Relaxed surfaces of Nd4SrS5F4 (P4/nmm)

Miller indices refer to the conventional cell with roughly a = 4.0 Å, c = 33.7 Å. A slab's termination, or an adsorbate's site, needn't be the most stable one. Unless it was free, the lattice is the bulk crystal's, which may come from another functional.

A (001) slab (16 F, 16 Nd, 20 S and 4 Sr atoms), relaxed in r2SCAN:
56
Lattice="5.662 0 0 0 5.662 0 0 0 46.3635" pbc="T T F"
S 1.421 5.658 7.015
Sr 1.421 2.827 7.603
Sr 4.252 5.658 7.603
S 4.252 2.827 8.215
S 1.421 2.827 10.517
S 4.252 5.658 10.517
Nd 4.252 2.827 11.15
Nd 1.421 5.658 11.464
F 0.007 1.41 12.893
F 2.834 1.41 12.893
F 0.007 4.245 12.893
F 2.834 4.245 12.893
Nd 1.421 2.827 14.447
Nd 4.252 5.658 14.447
S 4.252 2.827 15.281
S 1.421 5.658 15.266
S 1.421 2.827 17.34
S 4.252 5.658 17.34
Nd 4.252 2.827 18.166
Nd 1.421 5.658 18.167
F 0.006 1.411 19.727
F 2.835 1.411 19.727
F 0.006 4.244 19.727
F 2.835 4.244 19.727
Nd 1.421 2.827 21.287
Nd 4.252 5.658 21.287
S 4.252 2.827 22.113
S 1.421 5.658 22.114
S 1.421 2.827 24.178
S 4.252 5.658 24.179
Nd 4.252 2.827 25.005
Nd 1.421 5.658 25.006
F 0.006 1.413 26.566
F 2.835 1.413 26.566
F 0.006 4.242 26.566
F 2.835 4.242 26.566
Nd 1.421 2.827 28.125
Nd 4.252 5.658 28.126
S 4.252 2.827 28.953
S 1.421 5.658 28.953
S 1.421 2.827 31.026
S 4.252 5.658 31.011
Nd 4.252 2.827 31.846
Nd 1.421 5.658 31.845
F 0.007 1.414 33.4
F 2.834 1.414 33.4
F 0.007 4.241 33.4
F 2.834 4.241 33.4
Nd 1.421 2.827 34.829
Nd 4.252 5.658 35.143
S 4.252 2.827 35.776
S 1.421 5.658 35.776
S 4.252 5.658 38.078
Sr 4.252 2.827 38.69
Sr 1.421 5.658 38.69
S 1.421 2.827 39.278

A (112) slab (32 F, 32 Nd, 40 S and 8 Sr atoms), relaxed in r2SCAN with the first 40 atoms held:
112
Lattice="5.662 0 0 0 34.2155 0 0 0 26.6979" pbc="T T F"
S 0 27.318 11.559
F 1.415 2.435 11.69
F 4.246 2.435 11.69
Nd 2.831 10.965 11.686
Nd 2.831 28.133 11.696
S 0 11.689 11.807
S 2.831 14.273 12.241
F 1.415 22.699 12.219
F 4.246 22.699 12.219
Nd 0 31.211 12.212
Sr 0 14.506 12.28
S 2.831 32.027 12.349
S 0 34.061 12.691
Nd 2.831 0.662 12.827
F 1.415 9.174 12.82
F 4.246 9.174 12.82
Sr 2.831 17.367 12.76
S 0 17.6 12.799
S 2.831 20.184 13.233
Nd 0 3.74 13.344
Nd 0 20.908 13.354
F 1.415 29.438 13.35
F 4.246 29.438 13.35
S 2.831 4.556 13.481
S 0 6.591 13.822
Nd 2.831 23.998 13.873
Nd 2.831 7.407 13.959
S 0 24.814 14.009
S 2.831 26.849 14.351
F 1.415 1.967 14.482
F 4.246 1.967 14.482
Nd 0 10.497 14.478
Nd 0 27.665 14.488
S 2.831 11.221 14.599
S 0 13.804 15.033
F 1.415 22.231 15.011
F 4.246 22.231 15.011
Nd 2.831 30.743 15.004
Sr 2.831 14.038 15.072
S 0 31.559 15.141
S 2.841 5.478 7.818
Nd 0.013 4.854 8.129
S 0.006 7.79 8.137
F 4.245 30.297 8.096
S 5.556 25.695 8.32
Nd 2.835 8.184 8.645
S 2.831 11.754 8.636
Nd 2.765 25.075 8.633
S 2.67 27.82 8.794
F 1.286 2.974 8.961
F 4.418 2.988 8.956
Nd 5.49 28.537 9.027
Nd 0.001 11.551 9.12
S 5.661 14.334 9.171
Sr 2.83 14.758 9.299
F 1.519 23.216 9.524
F 4.05 23.197 9.532
S 0.144 32.498 9.524
Nd 2.989 31.74 9.561
S 2.825 17.689 9.673
S 2.911 0.329 9.896
Sr 5.657 17.878 9.891
Nd 0.037 1.078 10.088
F 1.431 9.603 10.152
F 4.236 9.604 10.15
Nd 2.846 4.045 10.508
S 5.654 20.629 10.477
F 1.398 29.912 10.537
Nd 2.815 21.431 10.658
F 4.244 29.887 10.678
S 0.01 5.114 10.763
S 2.837 6.966 11.037
Nd 5.631 24.373 11.036
Nd 0.002 7.905 11.287
S 2.815 25.333 11.313
S 2.847 33.547 15.375
F 1.411 8.669 15.503
F 4.252 8.67 15.503
Nd 0.034 0.353 15.71
Sr 5.657 16.799 15.684
S 2.825 17.014 15.653
S 5.648 19.638 15.9
F 1.418 28.984 16.014
Nd 2.845 3.341 16.083
F 4.256 28.958 16.141
S 0.007 4.088 16.228
Nd 2.813 20.681 16.289
S 2.834 6.088 16.493
Nd 5.625 23.579 16.634
Nd 0.001 6.966 16.775
S 2.754 24.367 16.751
F 4.156 1.436 17.211
F 1.604 1.455 17.199
Nd 2.832 9.651 17.247
S 0 10.771 17.231
S 5.521 26.396 17.162
Nd 2.673 27.162 17.151
F 1.224 21.786 17.716
F 4.381 21.8 17.713
Nd 0.173 30.355 17.678
S 2.993 31.057 17.883
Sr 5.66 13.45 18.008
S 2.829 13.696 18.119
Nd 2.896 33.824 18.068
F 1.408 8.169 18.204
F 4.256 8.169 18.204
S 0.107 33.167 18.38
Sr 2.825 16.565 18.578
Nd 5.647 19.801 18.588
F 1.418 28.586 18.607
S 5.655 16.965 18.66
S 2.818 19.482 18.925

A (113) slab (32 F, 32 Nd, 40 S and 8 Sr atoms), relaxed in r2SCAN with the first 45 atoms held:
112
Lattice="5.662 0 0 2.831 34.7962 0 0 0 26.8972" pbc="T T F"
S 5.662 11.149 11.365
Nd 2.831 0.075 11.497
F 4.246 29.407 11.582
F 7.077 29.407 11.582
Nd 5.662 23.943 11.666
S 2.831 24.745 11.868
S 2.831 13.689 12.004
Sr 5.662 13.919 12.062
F 1.415 8.56 12.173
F 4.246 8.56 12.173
Nd 5.662 3.102 12.259
S 5.662 26.747 12.372
S 2.831 3.904 12.461
Nd 2.831 27.549 12.573
F 4.246 22.09 12.659
F 7.077 22.09 12.659
Sr 2.831 16.731 12.77
S 5.662 16.961 12.828
S 5.662 5.905 12.965
Nd 2.831 6.707 13.166
F 1.415 1.243 13.251
F 4.246 1.243 13.251
Nd 5.662 30.575 13.335
S 2.831 19.502 13.467
S 2.831 31.378 13.537
Nd 5.662 20.213 13.646
Nd 5.662 9.746 13.931
S 5.662 33.378 14.041
S 2.831 10.458 14.11
Nd 2.831 34.18 14.243
F 4.246 28.716 14.327
F 7.077 28.716 14.327
Nd 2.831 23.252 14.411
S 5.662 24.054 14.613
S 5.662 12.998 14.75
Sr 2.831 13.228 14.808
F 1.415 7.869 14.919
F 4.246 7.869 14.919
Nd 2.831 2.411 15.004
S 2.831 26.056 15.117
S 5.662 3.213 15.206
Nd 5.662 26.858 15.319
F 4.246 21.399 15.405
F 7.077 21.399 15.405
Sr 5.662 16.04 15.516
F 1.423 2.527 8.022
F 4.239 2.527 8.022
S 2.831 32.703 7.968
Nd 5.662 32.065 8.199
S 2.831 11.697 8.459
Nd 5.662 11.277 8.734
S 5.662 34.699 8.7
Nd 5.662 0.891 8.792
F 4.388 30.089 8.933
F 6.936 30.089 8.933
S 5.662 14.251 9.039
S 5.662 25.405 9.009
Sr 2.831 14.524 9.184
Nd 2.831 24.701 9.204
F 1.245 9.215 9.376
F 4.417 9.215 9.376
Nd 2.831 3.681 9.475
S 2.831 27.42 9.702
S 5.662 4.6 9.819
S 2.831 17.592 9.832
Sr 5.662 17.449 9.904
Nd 5.662 28.232 9.859
F 4.106 22.804 10.005
F 7.218 22.804 10.005
S 2.831 6.601 10.282
Nd 5.662 7.31 10.43
Nd 2.831 31.184 10.487
F 1.405 1.894 10.618
F 4.257 1.894 10.618
S 5.662 20.143 10.811
Nd 2.831 10.072 10.907
S 5.662 32.069 10.934
Nd 2.831 20.916 10.954
S 2.831 34.001 11.366
S 2.831 5.139 15.651
S 2.831 16.091 15.686
F 1.414 0.558 16.002
F 4.248 0.558 16.002
Nd 5.662 6.218 15.961
Nd 2.831 29.882 16.033
S 5.662 18.768 16.114
S 5.662 30.683 16.277
Nd 2.831 19.749 16.524
Nd 2.831 9.189 16.621
Nd 5.662 33.351 16.718
S 5.662 9.77 16.793
F 4.116 28.008 16.983
F 7.208 28.008 16.983
Nd 5.662 22.596 17.135
S 2.831 32.792 17.06
S 2.831 23.363 17.306
Nd 5.662 1.976 17.553
F 1.576 7.158 17.592
F 4.086 7.158 17.592
Sr 5.662 12.469 17.622
S 2.831 12.19 17.801
Nd 2.831 26.1 17.768
S 5.662 25.404 17.998
S 2.831 2.335 18.082
F 4.405 20.721 18.087
F 6.919 20.721 18.087
Nd 2.831 5.259 18.294
S 5.662 4.595 18.545
Sr 2.831 15.361 18.466
S 5.662 15.715 18.579
Nd 5.662 18.642 18.764
S 2.831 18.245 19.053

A (113) slab (32 F, 32 Nd, 40 S and 8 Sr atoms), relaxed in r2SCAN:
112
Lattice="5.662 0 0 2.831 34.7962 0 0 0 26.2167" pbc="T T F"
S 2.831 1.464 7.638
S 2.831 11.598 7.977
S 5.662 25.388 8.172
F 4.267 30.074 8.233
F 7.057 30.074 8.233
Nd 5.662 11.244 8.279
Nd 5.662 1.406 8.389
S 5.662 14.139 8.368
Nd 2.831 24.765 8.422
Sr 2.831 14.486 8.48
S 5.662 4.315 8.888
S 2.831 27.437 8.868
F 1.247 9.178 8.986
F 4.415 9.178 8.986
S 2.831 17.514 8.973
Nd 5.662 28.37 8.972
Sr 5.662 17.447 9.088
F 4.095 22.788 9.177
F 7.228 22.788 9.177
Nd 2.831 3.823 9.323
S 2.831 6.572 9.709
Nd 2.831 31.134 9.676
Nd 5.662 7.326 9.927
S 5.662 20.159 9.944
Nd 2.831 20.963 10.145
S 5.662 32.157 10.143
S 2.831 34.089 10.15
F 1.398 1.988 10.258
F 4.264 1.988 10.258
Nd 2.831 10.153 10.522
Nd 5.662 23.861 10.731
F 4.261 29.434 10.819
F 7.062 29.434 10.819
S 5.662 11.19 10.946
Nd 5.662 34.784 10.962
S 2.831 24.782 11.131
S 2.831 13.841 11.325
Sr 5.662 13.992 11.397
S 5.662 26.737 11.463
F 1.374 8.503 11.639
F 4.288 8.503 11.639
Nd 2.831 27.614 11.671
Sr 2.831 16.769 11.946
F 4.239 22.107 11.851
F 7.085 22.107 11.851
Nd 5.662 3.076 11.953
S 5.662 16.967 11.988
S 2.831 3.902 12.079
S 5.662 5.885 12.412
Nd 5.662 30.686 12.483
Nd 2.831 6.703 12.633
F 1.382 1.146 12.729
F 4.281 1.146 12.729
S 2.831 19.54 12.68
Nd 5.662 20.157 12.749
S 2.831 31.41 12.735
Nd 5.662 9.803 13.468
S 2.831 10.419 13.537
F 4.28 28.813 13.488
F 7.043 28.813 13.488
S 5.662 33.346 13.481
Nd 2.831 23.256 13.584
Nd 2.831 34.07 13.734
S 5.662 24.074 13.804
S 2.831 26.057 14.138
S 5.662 12.992 14.228
Sr 2.831 13.19 14.27
Nd 5.662 26.883 14.264
F 1.423 7.853 14.366
F 4.239 7.853 14.366
Nd 2.831 2.345 14.546
F 4.288 21.456 14.577
F 7.036 21.456 14.577
S 5.662 3.222 14.754
Sr 5.662 15.968 14.82
S 2.831 16.118 14.892
S 2.831 5.177 15.086
S 5.662 18.769 15.27
Nd 2.831 29.972 15.255
F 1.401 0.525 15.397
F 4.262 0.525 15.397
Nd 5.662 6.099 15.486
Nd 2.831 19.806 15.695
F 4.264 27.971 15.959
F 7.06 27.971 15.959
Nd 2.831 8.996 16.071
S 5.662 30.667 16.067
S 2.831 32.598 16.074
S 5.662 9.8 16.273
Nd 5.662 22.633 16.289
S 2.831 23.387 16.508
Nd 5.662 33.622 16.541
Nd 2.831 26.136 16.894
F 1.567 7.172 17.04
F 4.096 7.172 17.04
Sr 5.662 12.512 17.128
Nd 5.662 1.589 17.245
S 2.831 12.445 17.244
F 4.415 20.782 17.231
F 6.909 20.782 17.231
S 2.831 2.523 17.349
S 5.662 25.644 17.328
Sr 2.831 15.474 17.736
Nd 2.831 5.194 17.795
S 5.662 15.82 17.849
Nd 5.662 28.553 17.828
Nd 5.662 18.715 17.937
S 5.662 4.571 18.045
F 4.226 34.681 17.984
F 7.098 34.681 17.984
S 2.831 18.361 18.239
S 2.831 28.495 18.579

A (111) slab (32 F, 32 Nd, 40 S and 8 Sr atoms), relaxed in r2SCAN with the first 44 atoms held:
112
Lattice="5.662 0 0 2.831 33.8623 0 0 0 27.3756" pbc="T T F"
Nd 2.831 31.418 11.55
S 5.662 32.243 11.62
S 5.662 0.436 11.792
Nd 2.831 1.261 11.861
Nd 5.662 4.371 12.122
S 2.831 5.195 12.191
F 4.246 22.936 12.259
F 7.077 22.936 12.259
S 5.662 7.251 12.364
Nd 2.831 8.076 12.433
Nd 5.662 11.198 12.695
S 2.831 11.929 12.756
F 4.246 29.745 12.83
F 7.077 29.745 12.83
S 5.662 14.54 12.975
Sr 2.831 14.776 12.995
Sr 5.662 17.666 13.238
S 2.831 17.902 13.257
F 1.415 2.697 13.402
F 4.246 2.697 13.402
S 5.662 20.513 13.476
Nd 2.831 21.244 13.538
Nd 5.662 24.367 13.8
S 2.831 25.191 13.869
F 1.415 9.506 13.973
F 4.246 9.506 13.973
S 5.662 27.247 14.041
Nd 2.831 28.072 14.111
Nd 5.662 31.182 14.371
S 2.831 32.006 14.441
S 2.831 0.199 14.613
Nd 5.662 1.024 14.682
Nd 2.831 4.134 14.943
S 5.662 4.958 15.012
F 4.246 22.699 15.08
F 7.077 22.699 15.08
S 2.831 7.015 15.185
Nd 5.662 7.839 15.254
Nd 2.831 10.962 15.516
S 5.662 11.693 15.577
F 4.246 29.508 15.652
F 7.077 29.508 15.652
S 2.831 14.303 15.796
Sr 5.662 14.539 15.816
F 1.444 3.217 8.028
F 4.218 3.217 8.028
S 2.831 25.676 8.153
S 5.662 27.992 8.29
S 2.831 31.766 8.352
Nd 5.662 25.099 8.497
Nd 2.831 28.501 8.743
Nd 5.662 31.711 8.931
S 2.831 0.556 8.996
Nd 5.662 1.772 9.025
Nd 2.831 4.617 9.285
S 2.831 7.771 9.342
S 5.662 5.509 9.462
F 4.409 23.266 9.5
F 6.915 23.266 9.5
S 5.662 11.775 9.605
Nd 5.662 8.212 9.827
S 2.831 14.377 9.917
Sr 5.662 14.803 10.004
Nd 2.831 11.577 10.084
S 5.662 17.779 10.137
F 4.268 29.938 10.185
F 7.056 29.938 10.185
Sr 2.831 17.955 10.336
F 1.421 2.937 10.643
F 4.241 2.937 10.643
S 2.831 20.761 10.672
Nd 5.662 21.542 10.8
Nd 2.831 24.467 10.945
S 5.662 25.515 11.116
S 2.831 27.407 11.233
F 1.415 9.732 11.253
F 4.247 9.732 11.253
Nd 5.662 28.325 11.412
F 1.423 2.47 16.096
F 4.239 2.47 16.096
S 5.662 17.482 16.149
Sr 2.831 17.352 16.187
S 2.831 20.199 16.186
Nd 5.662 21.348 16.521
Nd 2.831 24.201 16.588
S 5.662 24.956 16.626
F 1.411 9.207 16.706
F 4.251 9.207 16.706
S 2.831 26.984 16.766
Nd 5.662 27.904 16.991
S 5.662 31.853 17.181
Nd 2.831 0.681 17.298
Nd 2.831 30.723 17.27
Nd 5.662 3.988 17.562
S 5.662 0.321 17.701
S 5.662 6.668 17.899
F 4.074 22.48 17.862
F 7.25 22.48 17.862
S 2.831 4.405 18.007
Nd 2.831 7.653 18.113
S 2.831 11.461 18.238
Nd 5.662 10.447 18.332
F 4.264 29.284 18.285
F 7.06 29.284 18.285
Sr 2.831 14.214 18.784
Nd 2.831 20.554 18.847
S 5.662 14.343 18.899
Sr 5.662 17.294 19.093
S 2.831 17.689 19.146
S 5.662 20.23 19.195
F 1.402 8.949 19.373
F 4.26 8.949 19.373
